Rb2CdHfTe4 (P-6m2)

This crystal was built from Rb2CdHfSe4 (P-6m2; itself a randomly generated crystal) by replacing Se by Te.

How was it computed?
VASP relaxed the cell in PBE, with PBE PAW potentials (Rb_sv, Cd, Te, Hf_pv), a 450 eV cutoff, Gaussian smearing of 0.1 eV. A copy was also relaxed with the machine-learned potential PET-OMat-S.

Computing times, on virtual CPUs of a shared server
Method | k-points | One run
PBE (VASP) | 9×9×3 | 4 min on 1 CPU
SCAN (VASP) | 9×9×3 | 7.6 min on 2 CPUs
PET-OMat-S | n/a | under 1 s on 1 CPU
One run is the wall time to compute the 8-atom cell from scratch, at fixed geometry with those k-points, plus any analysis of its bands, orbitals and charges, which differs between methods.

The density of states is a broadened average over interpolated bands, and can be 20% or more from the value at the Fermi level itself.

What does the calculation predict?
Property | PBE | PET-OMat-S
Formation energy (eV/atom) | −0.537 | −0.576
Volume per atom (Å³) | 42.99 | 42.70
Bulk modulus (GPa) | n/a | 15
Density of states at E_F (states/eV per atom) | 0.66 | n/a

It has no band gap in PBE, and the states at the Fermi level are mainly Te p.

What is known of its stability?
At 0 K, PET-OMat-S finds no imaginary vibration in a supercell of 32 atoms.

Where are the atoms?
Hexagonal, P-6m2 (No. 187), with a = 5.070 Å, c = 15.451 Å
Te 2g (0, 0, 0.1773), 1e (2/3, 1/3, 0), 1f (2/3, 1/3, 1/2)
Rb 2h (1/3, 2/3, 0.3018)
Cd 1b (0, 0, 1/2)
Hf 1a (0, 0, 0)